Relaxed structures from a DFT study of Al substituting for Si at the Σ11 (113)[1-10] symmetric tilt grain boundary in fluorite CoSi2

They can include metastable forms and reference structures, such as a clean host or a free molecule. Learned potentials proposed many of the starting structures, and made any amorphous part.

A slab (AlCo60Si119, net moment 1.2 μB), relaxed in r2SCAN with the first 26 atoms held:
180
Lattice="9.3966 6.233 0 -5.638 6.233 0 0 0 36.9" pbc="T T F"
Si 1.898 6.158 16.86
Si 3.777 12.391 16.86
Si -1.894 6.297 16.988
Si 5.623 6.297 16.988
Co -0.006 2.196 17.152
Co 1.874 8.429 17.152
Si -3.769 4.502 17.34
Si 3.748 4.502 17.34
Si -0.004 4.662 17.339
Si 1.875 10.895 17.339
Co -3.834 6.801 18.39
Co 3.683 6.801 18.39
Co 0.057 6.857 18.439
Co 7.574 6.857 18.439
Si -1.757 2.994 18.504
Si 1.75 2.966 18.503
Si 0.123 9.226 18.504
Si 3.63 9.199 18.503
Si -3.775 4.689 19.567
Si 3.742 4.689 19.567
Si 0.009 4.753 19.599
Si 1.889 10.986 19.599
Si -1.894 6.41 19.857
Si 5.624 6.41 19.857
Si 0.006 0.122 19.954
Si 1.886 6.355 19.954
Si -0.039 3.336 6.491
Si 1.79 9.663 6.465
Co -0.127 5.614 6.763
Co 7.493 5.673 6.852
Si 0.083 7.908 7.194
Si 7.625 7.956 7.23
Si 3.687 8.169 7.222
Si 1.73 1.753 7.269
Al 1.938 6.167 7.889
Si 0 0.021 7.979
Si -1.876 6.128 7.991
Si 5.627 6.119 7.982
Co -1.914 8.36 8.246
Co 5.619 8.395 8.249
Co 1.884 8.488 8.487
Co -0.013 2.277 8.615
Si -3.782 4.397 8.709
Si 3.759 4.39 8.689
Si 0.016 4.531 8.733
Si 1.877 10.736 8.767
Si -1.969 2.73 9.609
Si 1.945 2.731 9.628
Si -0.06 8.956 9.569
Si 3.787 8.97 9.626
Co -1.922 5.006 9.928
Co 5.6 4.999 9.946
Co 3.786 11.242 9.935
Co 1.907 4.983 9.968
Si -1.884 7.281 10.337
Si 5.621 7.278 10.327
Si -0.008 1.006 10.448
Si 1.88 7.259 10.394
Si -0.008 5.58 11.119
Si 7.503 5.574 11.127
Si -3.76 5.573 11.175
Si 3.756 5.575 11.175
Co 1.902 1.59 11.617
Co -0.028 7.824 11.59
Co 3.777 7.832 11.612
Co 7.479 7.818 11.606
Si -1.899 3.872 11.964
Si 1.892 3.874 11.979
Si 5.623 3.87 11.965
Si 3.767 10.118 11.961
Si -0.011 2.16 12.795
Si -1.876 8.396 12.829
Si 1.868 8.391 12.784
Si 5.631 8.394 12.833
Co -0.008 4.466 13.11
Co 1.876 10.699 13.115
Co -3.762 4.454 13.177
Co 3.757 4.452 13.183
Si -3.766 6.715 13.622
Si 0.001 6.718 13.604
Si 3.752 6.717 13.613
Si 7.516 6.715 13.617
Si -1.876 5.026 14.346
Si 1.864 5.028 14.34
Si 5.642 5.025 14.346
Si 3.745 11.26 14.341
Co -0.006 1.049 14.875
Co -1.878 7.261 14.883
Co 1.873 7.281 14.872
Co 5.637 7.261 14.888
Si 3.762 3.313 15.137
Si -0.011 3.358 15.059
Si 5.64 9.547 15.135
Si 1.869 9.587 15.059
Si 1.947 1.595 16.058
Si -0.08 7.849 16.075
Si 3.824 7.828 16.056
Si 7.436 7.851 16.076
Co -1.856 3.93 16.398
Co 1.844 3.88 16.38
Co 5.661 3.929 16.399
Co 3.724 10.113 16.382
Co 1.869 4.016 20.518
Co -1.876 4.078 20.499
Co 5.641 4.078 20.499
Co 3.748 10.249 20.518
Si 1.879 1.738 20.76
Si -0.006 8 20.758
Si 3.758 7.971 20.76
Si 7.512 8 20.758
Si -0.013 3.453 21.746
Si 3.764 3.459 21.744
Si 1.867 9.686 21.745
Si 5.643 9.692 21.745
Co -0.003 1.18 21.95
Co -1.881 7.415 21.93
Co 1.876 7.413 21.95
Co 5.636 7.415 21.93
Si -1.888 5.171 22.521
Si 1.877 5.163 22.509
Si 5.63 5.171 22.521
Si 3.756 11.396 22.509
Si -3.757 6.849 23.203
Si 3.76 6.848 23.203
Si -0.006 6.861 23.221
Si 7.511 6.861 23.221
Co -3.765 4.593 23.724
Co -0.001 4.601 23.704
Co 3.753 4.593 23.724
Co 1.878 10.834 23.704
Si -0.01 2.302 24.013
Si -1.891 8.521 24.03
Si 1.87 8.535 24.013
Si 5.626 8.521 24.03
Si -1.874 4.028 24.89
Si 1.869 4.009 24.887
Si 5.643 4.027 24.89
Si 3.748 10.242 24.887
Co 1.843 1.705 25.224
Co 3.723 7.938 25.225
Co 0.012 7.976 25.238
Co 7.529 7.976 25.238
Si -3.77 5.705 25.712
Si 0.033 5.728 25.675
Si 3.747 5.705 25.711
Si 7.55 5.728 25.675
Si -1.886 7.407 26.418
Si 5.632 7.407 26.418
Si -0.024 1.167 26.505
Si 1.855 7.4 26.505
Co 1.842 5.125 26.946
Co -1.815 5.177 26.904
Co 5.702 5.177 26.904
Co 3.721 11.358 26.947
Si 1.808 2.824 27.176
Si -1.876 2.875 27.232
Si 0.004 9.108 27.232
Si 3.688 9.057 27.176
Si -3.681 4.612 28.012
Si 3.836 4.612 28.012
Si -0.068 4.551 28.167
Si 1.812 10.784 28.167
Co -1.944 8.599 28.337
Co 5.573 8.599 28.337
Co -0.043 2.299 28.575
Co 1.837 8.532 28.575
Si 0.01 0.06 28.933
Si -1.862 6.331 28.938
Si 1.89 6.293 28.933
Si 5.656 6.331 28.938
Co 1.912 3.967 29.23
Co 3.792 10.2 29.23
Si 3.79 7.927 29.65
Si -0.124 8.047 29.569
Si 7.393 8.046 29.569
Si 1.911 1.695 29.65
Co -3.761 5.687 29.964
Co 3.756 5.687 29.965
Si 3.922 3.505 30.415
Si 5.802 9.738 30.415

A slab (AlCo60Si119), relaxed in r2SCAN with the first 26 atoms held:
180
Lattice="9.3966 6.233 0 -5.638 6.233 0 0 0 36.9" pbc="T T F"
Si 1.898 6.158 16.86
Si 3.777 12.391 16.86
Si -1.894 6.297 16.988
Si 5.623 6.297 16.988
Co -0.006 2.196 17.152
Co 1.874 8.429 17.152
Si -3.769 4.502 17.34
Si 3.748 4.502 17.34
Si -0.004 4.662 17.339
Si 1.875 10.895 17.339
Co -3.834 6.801 18.39
Co 3.683 6.801 18.39
Co 0.057 6.857 18.439
Co 7.574 6.857 18.439
Si -1.757 2.994 18.504
Si 1.75 2.966 18.503
Si 0.123 9.226 18.504
Si 3.63 9.199 18.503
Si -3.775 4.689 19.567
Si 3.742 4.689 19.567
Si 0.009 4.753 19.599
Si 1.889 10.986 19.599
Si -1.894 6.41 19.857
Si 5.624 6.41 19.857
Si 0.006 0.122 19.954
Si 1.886 6.355 19.954
Si -0.451 3.699 6.534
Si 2.006 9.581 6.477
Co 7.599 5.621 6.82
Co -0.259 5.86 7.001
Si 0.227 8.09 7.093
Si 7.501 7.9 7.193
Si 1.891 1.685 7.302
Si 3.656 7.933 7.305
Si -2.176 5.932 8
Si 1.809 6.25 7.957
Si 5.746 6.157 7.985
Si 3.748 12.434 8.011
Co -1.782 8.146 8.181
Co 0.036 2.254 8.302
Co 5.607 8.386 8.323
Al 3.753 4.359 8.52
Co 1.904 8.502 8.603
Si -3.808 4.376 8.767
Si -0.038 4.509 8.815
Si 1.912 10.727 8.767
Si -1.897 2.711 9.576
Si 1.948 2.725 9.568
Si -0.067 8.946 9.58
Si 3.807 8.982 9.66
Co 1.883 4.991 9.902
Co 5.62 4.996 9.916
Co -1.929 4.955 10.039
Co 3.774 11.283 9.971
Si 0.002 1.085 10.36
Si -1.884 7.242 10.35
Si 1.883 7.236 10.432
Si 5.633 7.27 10.357
Si -0.006 5.562 11.142
Si 3.754 5.562 11.134
Si 7.499 5.577 11.135
Si -3.777 5.581 11.206
Co 1.887 1.615 11.576
Co -0.03 7.809 11.599
Co 3.782 7.818 11.63
Co 7.51 7.817 11.584
Si 1.888 3.894 11.944
Si 5.617 3.867 11.947
Si -1.891 3.845 12.02
Si 3.768 10.11 11.982
Si 0.001 2.16 12.79
Si -1.889 8.395 12.812
Si 1.868 8.389 12.794
Si 5.647 8.393 12.826
Co 0.006 4.464 13.131
Co 1.867 10.693 13.115
Co -3.766 4.451 13.198
Co 3.755 4.454 13.164
Si -3.766 6.727 13.6
Si 0.001 6.716 13.618
Si 3.752 6.71 13.623
Si 7.521 6.715 13.603
Si 1.874 5.027 14.341
Si 5.639 5.023 14.342
Si 3.738 11.261 14.343
Si -1.873 5.029 14.355
Co -0.004 1.046 14.873
Co -1.881 7.268 14.879
Co 1.872 7.28 14.877
Co 5.642 7.26 14.882
Si 3.76 3.317 15.128
Si -0.008 3.352 15.065
Si 5.641 9.541 15.146
Si 1.865 9.587 15.062
Si 1.945 1.594 16.056
Si 3.826 7.827 16.055
Si 7.438 7.846 16.076
Si -0.083 7.852 16.074
Co -1.856 3.928 16.402
Co 1.846 3.879 16.382
Co 5.66 3.93 16.398
Co 3.724 10.113 16.382
Co 1.869 4.016 20.518
Co -1.876 4.078 20.499
Co 5.641 4.078 20.499
Co 3.748 10.249 20.518
Si 1.878 1.738 20.759
Si -0.006 7.999 20.758
Si 3.758 7.971 20.759
Si 7.511 7.999 20.758
Si -0.013 3.453 21.746
Si 3.764 3.459 21.745
Si 1.866 9.686 21.745
Si 5.643 9.692 21.745
Co -0.004 1.18 21.95
Co -1.882 7.415 21.93
Co 1.876 7.413 21.95
Co 5.636 7.415 21.931
Si -1.888 5.171 22.521
Si 1.877 5.164 22.51
Si 5.629 5.171 22.52
Si 3.756 11.397 22.51
Si -3.758 6.849 23.203
Si 3.76 6.849 23.204
Si -0.007 6.862 23.221
Si 7.511 6.862 23.221
Co -3.765 4.594 23.724
Co -0.002 4.602 23.704
Co 3.752 4.594 23.724
Co 1.878 10.835 23.703
Si -0.01 2.302 24.013
Si -1.891 8.522 24.03
Si 1.869 8.535 24.013
Si 5.626 8.521 24.03
Si -1.875 4.028 24.89
Si 1.868 4.01 24.887
Si 5.643 4.028 24.89
Si 3.748 10.243 24.887
Co 1.844 1.705 25.225
Co 3.723 7.938 25.225
Co 0.011 7.976 25.238
Co 7.529 7.976 25.238
Si -3.77 5.705 25.711
Si 0.033 5.728 25.675
Si 3.747 5.705 25.712
Si 7.55 5.728 25.675
Si -1.886 7.407 26.418
Si 5.631 7.407 26.418
Si -0.024 1.166 26.505
Si 1.855 7.399 26.505
Co 1.842 5.126 26.945
Co -1.815 5.177 26.904
Co 5.702 5.176 26.904
Co 3.721 11.358 26.945
Si 1.808 2.824 27.177
Si -1.876 2.875 27.232
Si 0.004 9.108 27.233
Si 3.687 9.057 27.177
Si -3.681 4.613 28.015
Si 3.836 4.613 28.015
Si -0.068 4.55 28.167
Si 1.812 10.783 28.167
Co -1.944 8.599 28.337
Co 5.573 8.599 28.337
Co -0.043 2.297 28.575
Co 1.836 8.53 28.575
Si 0.012 0.059 28.933
Si -1.862 6.331 28.939
Si 1.891 6.292 28.933
Si 5.655 6.331 28.939
Co 1.912 3.968 29.231
Co 3.792 10.201 29.231
Si -0.124 8.045 29.568
Si 7.394 8.045 29.568
Si 1.912 1.696 29.655
Si 3.791 7.929 29.654
Co -3.76 5.688 29.97
Co 3.757 5.688 29.97
Si 3.923 3.503 30.416
Si 5.802 9.737 30.416

A slab (AlCo60Si119), relaxed in r2SCAN with the first 26 atoms held:
180
Lattice="9.3966 6.233 0 -5.638 6.233 0 0 0 36.9" pbc="T T F"
Si 1.898 6.158 16.86
Si 3.777 12.391 16.86
Si -1.894 6.297 16.988
Si 5.623 6.297 16.988
Co -0.006 2.196 17.152
Co 1.874 8.429 17.152
Si -3.769 4.502 17.34
Si 3.748 4.502 17.34
Si -0.004 4.662 17.339
Si 1.875 10.895 17.339
Co -3.834 6.801 18.39
Co 3.683 6.801 18.39
Co 0.057 6.857 18.439
Co 7.574 6.857 18.439
Si -1.757 2.994 18.504
Si 1.75 2.966 18.503
Si 0.123 9.226 18.504
Si 3.63 9.199 18.503
Si -3.775 4.689 19.567
Si 3.742 4.689 19.567
Si 0.009 4.753 19.599
Si 1.889 10.986 19.599
Si -1.894 6.41 19.857
Si 5.624 6.41 19.857
Si 0.006 0.122 19.954
Si 1.886 6.355 19.954
Si -0.07 3.308 6.506
Si 1.885 9.512 6.492
Co 0.046 5.594 6.84
Co 7.696 5.559 6.772
Si 1.743 1.754 7.248
Si 0.128 7.907 7.228
Si 7.608 7.865 7.223
Si 3.646 7.987 7.271
Al 5.641 6.129 7.819
Si -1.783 6.126 7.974
Si -5.581 6.233 7.99
Si 1.913 6.233 7.99
Co -1.916 8.351 8.234
Co 5.619 8.441 8.267
Co -0.013 2.232 8.603
Co 1.878 8.467 8.626
Si -3.773 4.422 8.707
Si 3.739 4.36 8.725
Si 1.897 10.731 8.729
Si 0.024 4.474 8.773
Si -1.961 2.727 9.598
Si 1.933 2.725 9.618
Si -0.09 8.945 9.583
Si 3.822 8.98 9.628
Co -1.91 5.012 9.92
Co 1.916 4.993 9.946
Co 5.595 4.986 9.904
Co 3.789 11.247 9.95
Si -1.892 7.278 10.335
Si 5.624 7.271 10.311
Si -0.012 1.006 10.459
Si 1.876 7.219 10.461
Si -0.008 5.57 11.128
Si 7.491 5.575 11.108
Si -3.751 5.572 11.176
Si 3.772 5.573 11.174
Co 1.901 1.593 11.615
Co -0.036 7.819 11.6
Co 3.781 7.826 11.616
Co 7.476 7.819 11.605
Si -1.896 3.872 11.959
Si 1.891 3.878 11.97
Si 5.623 3.876 11.95
Si 3.768 10.115 11.967
Si -0.012 2.16 12.795
Si -1.881 8.398 12.833
Si 1.868 8.394 12.794
Si 5.633 8.398 12.831
Co -0.007 4.466 13.114
Co 1.87 10.701 13.106
Co -3.76 4.454 13.177
Co 3.761 4.454 13.175
Si -3.765 6.715 13.622
Si 0 6.716 13.614
Si 3.751 6.715 13.621
Si 7.516 6.715 13.614
Si -1.876 5.025 14.347
Si 1.867 5.026 14.339
Si 5.643 5.025 14.345
Si 3.743 11.259 14.338
Co -0.006 1.047 14.875
Co -1.879 7.262 14.885
Co 1.873 7.282 14.874
Co 5.637 7.262 14.885
Si 3.763 3.316 15.134
Si -0.01 3.356 15.061
Si 5.641 9.548 15.135
Si 1.868 9.592 15.057
Si 1.946 1.595 16.057
Si 3.825 7.829 16.058
Si -0.081 7.851 16.075
Si 7.436 7.85 16.075
Co -1.856 3.929 16.399
Co 1.845 3.879 16.381
Co 5.661 3.929 16.399
Co 3.724 10.113 16.38
Co 1.869 4.016 20.518
Co -1.876 4.078 20.499
Co 5.641 4.078 20.499
Co 3.748 10.249 20.517
Si 1.878 1.738 20.76
Si -0.006 7.999 20.758
Si 3.758 7.971 20.76
Si 7.512 8 20.758
Si -0.013 3.453 21.745
Si 3.764 3.459 21.745
Si 1.867 9.686 21.745
Si 5.643 9.693 21.745
Co -0.004 1.18 21.95
Co -1.882 7.415 21.93
Co 1.876 7.413 21.95
Co 5.636 7.415 21.93
Si -1.888 5.171 22.521
Si 1.877 5.164 22.509
Si 5.63 5.171 22.52
Si 3.756 11.397 22.509
Si -3.757 6.849 23.204
Si 3.76 6.849 23.204
Si -0.007 6.862 23.221
Si 7.511 6.861 23.221
Co -3.765 4.594 23.724
Co -0.002 4.601 23.704
Co 3.752 4.594 23.724
Co 1.878 10.835 23.703
Si -0.01 2.302 24.013
Si -1.892 8.522 24.03
Si 1.869 8.535 24.013
Si 5.626 8.521 24.03
Si -1.874 4.028 24.89
Si 1.869 4.01 24.887
Si 5.643 4.028 24.89
Si 3.748 10.243 24.887
Co 1.844 1.705 25.225
Co 3.723 7.938 25.225
Co 0.011 7.976 25.238
Co 7.529 7.976 25.238
Si -3.77 5.705 25.712
Si 0.033 5.728 25.675
Si 3.747 5.705 25.712
Si 7.55 5.728 25.675
Si -1.886 7.407 26.418
Si 5.631 7.407 26.418
Si -0.025 1.166 26.505
Si 1.855 7.4 26.505
Co 1.842 5.126 26.945
Co -1.815 5.177 26.904
Co 5.702 5.177 26.904
Co 3.721 11.359 26.945
Si 1.808 2.824 27.177
Si -1.876 2.875 27.232
Si 0.004 9.108 27.232
Si 3.687 9.057 27.177
Si -3.681 4.613 28.015
Si 3.836 4.613 28.015
Si -0.068 4.55 28.167
Si 1.812 10.783 28.167
Co -1.944 8.599 28.338
Co 5.573 8.599 28.337
Co -0.043 2.297 28.575
Co 1.836 8.53 28.575
Si 0.012 0.059 28.933
Si -1.862 6.331 28.939
Si 1.891 6.292 28.933
Si 5.655 6.331 28.939
Co 1.912 3.968 29.231
Co 3.792 10.201 29.231
Si -0.124 8.045 29.568
Si 7.394 8.045 29.568
Si 1.912 1.696 29.655
Si 3.791 7.929 29.655
Co -3.761 5.688 29.97
Co 3.757 5.688 29.97
Si 3.923 3.504 30.416
Si 5.802 9.737 30.416
